Relaxed crystal structures

ZrSiN (P4/nmm), relaxed in r2SCAN:
{"group": "P4/nmm", "origin": 2, "cell": {"a": 3.262, "c": 7.76}, "sites": [["Si", "2a", 0.75, 0.25, 0], ["Zr", "2c", 0.25, 0.25, 0.3411], ["N", "2c", 0.25, 0.25, 0.6177]]}

Zr4SiCN4 (R3m), relaxed in r2SCAN:
{"group": "R3m", "cell": {"a": 3.201, "c": 40.007}, "sites": [["C", "3a", 0, 0, 0], ["Si", "3a", 0, 0, 0.6827], ["N", "3a", 0, 0, 0.7256], ["Zr", "3a", 0, 0, 0.4222], ["N", "3a", 0, 0, 0.1203], ["Zr", "3a", 0, 0, 0.8222], ["N", "3a", 0, 0, 0.1916], ["Zr", "3a", 0, 0, 0.5572], ["N", "3a", 0, 0, 0.9222], ["Zr", "3a", 0, 0, 0.2903]]}

Zr4SiCN4 (P63mc), relaxed in r2SCAN:
{"group": "P6_3mc", "cell": {"a": 3.204, "c": 26.635}, "sites": [["C", "2b", "1/3", "2/3", 0], ["Si", "2b", "1/3", "2/3", 0.5239], ["N", "2b", "1/3", "2/3", 0.5884], ["Zr", "2b", "1/3", "2/3", 0.1328], ["N", "2a", 0, 0, 0.1799], ["Zr", "2b", "1/3", "2/3", 0.7328], ["N", "2a", 0, 0, 0.287], ["Zr", "2b", "1/3", "2/3", 0.3354], ["N", "2b", "1/3", "2/3", 0.8829], ["Zr", "2a", 0, 0, 0.4351]]}

Zr4SiCN4 (P3m1), relaxed in r2SCAN:
{"group": "P3m1", "cell": {"a": 3.205, "c": 13.335}, "sites": [["C", "1a", 0, 0, 0], ["Si", "1b", "1/3", "2/3", 0.0494], ["N", "1b", "1/3", "2/3", 0.1778], ["Zr", "1a", 0, 0, 0.2675], ["N", "1c", "2/3", "1/3", 0.3609], ["Zr", "1b", "1/3", "2/3", 0.4664], ["N", "1c", "2/3", "1/3", 0.5741], ["Zr", "1a", 0, 0, 0.6726], ["N", "1b", "1/3", "2/3", 0.7672], ["Zr", "1c", "2/3", "1/3", 0.8687]]}

Zr4SiCN4 (R3m), relaxed in r2SCAN:
{"group": "R3m", "cell": {"a": 3.196, "c": 79.99}, "sites": [["C", "3a", 0, 0, 0], ["Si", "3a", 0, 0, 0.3412], ["C", "3a", 0, 0, 0.3646], ["Si", "3a", 0, 0, 0.7056], ["N", "3a", 0, 0, 0.7273], ["Zr", "3a", 0, 0, 0.0755], ["N", "3a", 0, 0, 0.4247], ["Zr", "3a", 0, 0, 0.7756], ["N", "3a", 0, 0, 0.4603], ["Zr", "3a", 0, 0, 0.143], ["N", "3a", 0, 0, 0.8256], ["Zr", "3a", 0, 0, 0.5101], ["N", "3a", 0, 0, 0.8613], ["Zr", "3a", 0, 0, 0.2107], ["N", "3a", 0, 0, 0.56], ["Zr", "3a", 0, 0, 0.9112], ["N", "3a", 0, 0, 0.5957], ["Zr", "3a", 0, 0, 0.2785], ["N", "3a", 0, 0, 0.9611], ["Zr", "3a", 0, 0, 0.6452]]}

Zr5Si2C2N6 (R-3m), relaxed in r2SCAN:
{"group": "R-3m", "cell": {"a": 3.201, "c": 58.554}, "sites": [["C", "6c", 0, 0, 0.014], ["Si", "6c", 0, 0, 0.6913], ["N", "6c", 0, 0, 0.7212], ["Zr", "6c", 0, 0, 0.4077], ["N", "6c", 0, 0, 0.0962], ["Zr", "6c", 0, 0, 0.7871], ["N", "6c", 0, 0, 0.145], ["Zr", "3b", 0, 0, 0.5]]}

Zr3SiC2N2 (P63mc), relaxed in r2SCAN:
{"group": "P6_3mc", "cell": {"a": 3.241, "c": 21.261}, "sites": [["C", "2b", "1/3", "2/3", 0], ["Si", "2b", "1/3", "2/3", 0.5317], ["N", "2b", "1/3", "2/3", 0.6122], ["Zr", "2a", 0, 0, 0.1684], ["N", "2b", "1/3", "2/3", 0.2249], ["Zr", "2b", "1/3", "2/3", 0.7946], ["C", "2b", "1/3", "2/3", 0.3606], ["Zr", "2a", 0, 0, 0.4172]]}

Zr4SiC2N3 (P3m1), relaxed in r2SCAN:
{"group": "P3m1", "cell": {"a": 3.234, "c": 13.319}, "sites": [["C", "1a", 0, 0, 0], ["Si", "1b", "1/3", "2/3", 0.0505], ["N", "1b", "1/3", "2/3", 0.1785], ["Zr", "1a", 0, 0, 0.2681], ["N", "1c", "2/3", "1/3", 0.3611], ["Zr", "1b", "1/3", "2/3", 0.4663], ["N", "1c", "2/3", "1/3", 0.5708], ["Zr", "1a", 0, 0, 0.6725], ["C", "1b", "1/3", "2/3", 0.773], ["Zr", "1c", "2/3", "1/3", 0.8707]]}

Zr16Si4C5N15 (P3m1), relaxed in r2SCAN:
{"group": "P3m1", "cell": {"a": 3.2, "c": 53.376}, "sites": [["C", "1a", 0, 0, 0], ["Si", "1b", "1/3", "2/3", 0.012], ["C", "1b", "1/3", "2/3", 0.0473], ["Si", "1a", 0, 0, 0.0588], ["C", "1a", 0, 0, 0.094], ["Si", "1c", "2/3", "1/3", 0.1056], ["C", "1c", "2/3", "1/3", 0.1409], ["Si", "1b", "1/3", "2/3", 0.1523], ["N", "1b", "1/3", "2/3", 0.1848], ["Zr", "1a", 0, 0, 0.207], ["N", "1c", "2/3", "1/3", 0.2308], ["Zr", "1b", "1/3", "2/3", 0.2572], ["N", "1c", "2/3", "1/3", 0.2841], ["Zr", "1a", 0, 0, 0.3082], ["N", "1b", "1/3", "2/3", 0.332], ["Zr", "1c", "2/3", "1/3", 0.3587], ["N", "1b", "1/3", "2/3", 0.3854], ["Zr", "1a", 0, 0, 0.4095], ["N", "1c", "2/3", "1/3", 0.4334], ["Zr", "1b", "1/3", "2/3", 0.4601], ["N", "1c", "2/3", "1/3", 0.4868], ["Zr", "1a", 0, 0, 0.5109], ["N", "1b", "1/3", "2/3", 0.5348], ["Zr", "1c", "2/3", "1/3", 0.5615], ["N", "1b", "1/3", "2/3", 0.5882], ["Zr", "1a", 0, 0, 0.6123], ["N", "1c", "2/3", "1/3", 0.6362], ["Zr", "1b", "1/3", "2/3", 0.6628], ["N", "1c", "2/3", "1/3", 0.6895], ["Zr", "1a", 0, 0, 0.7138], ["N", "1b", "1/3", "2/3", 0.7376], ["Zr", "1c", "2/3", "1/3", 0.7642], ["N", "1b", "1/3", "2/3", 0.7908], ["Zr", "1a", 0, 0, 0.8154], ["N", "1c", "2/3", "1/3", 0.8389], ["Zr", "1b", "1/3", "2/3", 0.8655], ["N", "1c", "2/3", "1/3", 0.8916], ["Zr", "1a", 0, 0, 0.9173], ["C", "1b", "1/3", "2/3", 0.9425], ["Zr", "1c", "2/3", "1/3", 0.967]]}

Zr29Si8C8N30 (P-3m1), relaxed in r2SCAN:
{"group": "P-3m1", "cell": {"a": 3.192, "c": 99.621}, "sites": [["C", "2c", 0, 0, 0.0082], ["Si", "2d", "1/3", "2/3", 0.0146], ["C", "2d", "1/3", "2/3", 0.0337], ["Si", "2c", 0, 0, 0.0397], ["C", "2c", 0, 0, 0.0587], ["Si", "2d", "1/3", "2/3", 0.9352], ["C", "2d", "1/3", "2/3", 0.9161], ["Si", "2d", "1/3", "2/3", 0.0899], ["N", "2d", "1/3", "2/3", 0.1074], ["Zr", "2c", 0, 0, 0.1192], ["N", "2d", "1/3", "2/3", 0.868], ["Zr", "2d", "1/3", "2/3", 0.1462], ["N", "2d", "1/3", "2/3", 0.8393], ["Zr", "2c", 0, 0, 0.1735], ["N", "2d", "1/3", "2/3", 0.1864], ["Zr", "2d", "1/3", "2/3", 0.7993], ["N", "2d", "1/3", "2/3", 0.215], ["Zr", "2c", 0, 0, 0.2279], ["N", "2d", "1/3", "2/3", 0.7592], ["Zr", "2d", "1/3", "2/3", 0.2551], ["N", "2d", "1/3", "2/3", 0.7306], ["Zr", "2c", 0, 0, 0.2823], ["N", "2d", "1/3", "2/3", 0.2952], ["Zr", "2d", "1/3", "2/3", 0.6905], ["N", "2d", "1/3", "2/3", 0.3238], ["Zr", "2c", 0, 0, 0.3368], ["N", "2d", "1/3", "2/3", 0.6503], ["Zr", "2d", "1/3", "2/3", 0.364], ["N", "2d", "1/3", "2/3", 0.6217], ["Zr", "2c", 0, 0, 0.3912], ["N", "2d", "1/3", "2/3", 0.4041], ["Zr", "2d", "1/3", "2/3", 0.5816], ["N", "2d", "1/3", "2/3", 0.4327], ["Zr", "2c", 0, 0, 0.4456], ["N", "2d", "1/3", "2/3", 0.5415], ["Zr", "2d", "1/3", "2/3", 0.4728], ["N", "2d", "1/3", "2/3", 0.5129], ["Zr", "1b", 0, 0, 0.5]]}

Zr21Si6C6N22 (P-3m1), relaxed in r2SCAN:
{"group": "P-3m1", "cell": {"a": 3.192, "c": 72.939}, "sites": [["C", "2c", 0, 0, 0.0112], ["Si", "2d", "1/3", "2/3", 0.0199], ["C", "2d", "1/3", "2/3", 0.0458], ["Si", "2d", "1/3", "2/3", 0.9458], ["C", "2d", "1/3", "2/3", 0.9197], ["Si", "2d", "1/3", "2/3", 0.0885], ["N", "2d", "1/3", "2/3", 0.1124], ["Zr", "2c", 0, 0, 0.1285], ["N", "2d", "1/3", "2/3", 0.8539], ["Zr", "2d", "1/3", "2/3", 0.1655], ["N", "2d", "1/3", "2/3", 0.8148], ["Zr", "2c", 0, 0, 0.2027], ["N", "2d", "1/3", "2/3", 0.2203], ["Zr", "2d", "1/3", "2/3", 0.7602], ["N", "2d", "1/3", "2/3", 0.2594], ["Zr", "2c", 0, 0, 0.277], ["N", "2d", "1/3", "2/3", 0.7054], ["Zr", "2d", "1/3", "2/3", 0.3142], ["N", "2d", "1/3", "2/3", 0.6663], ["Zr", "2c", 0, 0, 0.3514], ["N", "2d", "1/3", "2/3", 0.369], ["Zr", "2d", "1/3", "2/3", 0.6115], ["N", "2d", "1/3", "2/3", 0.408], ["Zr", "2c", 0, 0, 0.4257], ["N", "2d", "1/3", "2/3", 0.5567], ["Zr", "2d", "1/3", "2/3", 0.4628], ["N", "2d", "1/3", "2/3", 0.5176], ["Zr", "1b", 0, 0, 0.5]]}

Zr21Si6C6N22 (P-3m1), relaxed in PBEsol:
{"group": "P-3m1", "cell": {"a": 3.172, "c": 72.456}, "sites": [["C", "2c", 0, 0, 0.0111], ["Si", "2d", "1/3", "2/3", 0.02], ["C", "2d", "1/3", "2/3", 0.0461], ["Si", "2d", "1/3", "2/3", 0.9454], ["C", "2d", "1/3", "2/3", 0.9193], ["Si", "2d", "1/3", "2/3", 0.089], ["N", "2d", "1/3", "2/3", 0.1132], ["Zr", "2c", 0, 0, 0.1294], ["N", "2d", "1/3", "2/3", 0.8529], ["Zr", "2d", "1/3", "2/3", 0.1662], ["N", "2d", "1/3", "2/3", 0.8144], ["Zr", "2c", 0, 0, 0.2034], ["N", "2d", "1/3", "2/3", 0.2212], ["Zr", "2d", "1/3", "2/3", 0.7596], ["N", "2d", "1/3", "2/3", 0.2597], ["Zr", "2c", 0, 0, 0.2776], ["N", "2d", "1/3", "2/3", 0.7046], ["Zr", "2d", "1/3", "2/3", 0.3146], ["N", "2d", "1/3", "2/3", 0.6662], ["Zr", "2c", 0, 0, 0.3517], ["N", "2d", "1/3", "2/3", 0.3695], ["Zr", "2d", "1/3", "2/3", 0.6112], ["N", "2d", "1/3", "2/3", 0.408], ["Zr", "2c", 0, 0, 0.4259], ["N", "2d", "1/3", "2/3", 0.5563], ["Zr", "2d", "1/3", "2/3", 0.4629], ["N", "2d", "1/3", "2/3", 0.5178], ["Zr", "1b", 0, 0, 0.5]]}

Zr21Si6C6N22 (R-3m), relaxed in r2SCAN:
{"group": "R-3m", "cell": {"a": 3.192, "c": 218.754}, "sites": [["C", "6c", 0, 0, 0.0037], ["Si", "6c", 0, 0, 0.34], ["C", "6c", 0, 0, 0.3486], ["Si", "6c", 0, 0, 0.6847], ["C", "6c", 0, 0, 0.6934], ["Si", "6c", 0, 0, 0.0295], ["N", "6c", 0, 0, 0.0374], ["Zr", "6c", 0, 0, 0.3761], ["N", "6c", 0, 0, 0.7153], ["Zr", "6c", 0, 0, 0.0551], ["N", "6c", 0, 0, 0.7284], ["Zr", "6c", 0, 0, 0.4009], ["N", "6c", 0, 0, 0.0734], ["Zr", "6c", 0, 0, 0.7466], ["N", "6c", 0, 0, 0.0865], ["Zr", "6c", 0, 0, 0.4257], ["N", "6c", 0, 0, 0.7649], ["Zr", "6c", 0, 0, 0.1047], ["N", "6c", 0, 0, 0.7779], ["Zr", "6c", 0, 0, 0.4504], ["N", "6c", 0, 0, 0.123], ["Zr", "6c", 0, 0, 0.7962], ["N", "6c", 0, 0, 0.136], ["Zr", "6c", 0, 0, 0.4752], ["N", "6c", 0, 0, 0.8144], ["Zr", "6c", 0, 0, 0.1543], ["N", "6c", 0, 0, 0.8275], ["Zr", "3b", 0, 0, 0.5]]}

Zr21Si6C6N22 (P-3m1), relaxed in r2SCAN:
{"group": "P-3m1", "cell": {"a": 3.21, "c": 72.08}, "sites": [["C", "2c", 0, 0, 0.0114], ["Si", "2d", "1/3", "2/3", 0.0201], ["C", "2d", "1/3", "2/3", 0.0464], ["Si", "2d", "1/3", "2/3", 0.9453], ["C", "2d", "1/3", "2/3", 0.919], ["Si", "2c", 0, 0, 0.0893], ["N", "2c", 0, 0, 0.1136], ["Zr", "2d", "1/3", "2/3", 0.1297], ["N", "2d", "1/3", "2/3", 0.852], ["Zr", "2c", 0, 0, 0.1668], ["N", "2d", "1/3", "2/3", 0.1855], ["Zr", "2d", "1/3", "2/3", 0.796], ["N", "2c", 0, 0, 0.2224], ["Zr", "2d", "1/3", "2/3", 0.2408], ["N", "2d", "1/3", "2/3", 0.7406], ["Zr", "2c", 0, 0, 0.2779], ["N", "2d", "1/3", "2/3", 0.2964], ["Zr", "2d", "1/3", "2/3", 0.6851], ["N", "2c", 0, 0, 0.3334], ["Zr", "2d", "1/3", "2/3", 0.352], ["N", "2d", "1/3", "2/3", 0.6295], ["Zr", "2c", 0, 0, 0.3889], ["N", "2d", "1/3", "2/3", 0.4074], ["Zr", "2d", "1/3", "2/3", 0.574], ["N", "2c", 0, 0, 0.4445], ["Zr", "2d", "1/3", "2/3", 0.4629], ["N", "2d", "1/3", "2/3", 0.5185], ["Zr", "1b", 0, 0, 0.5]]}
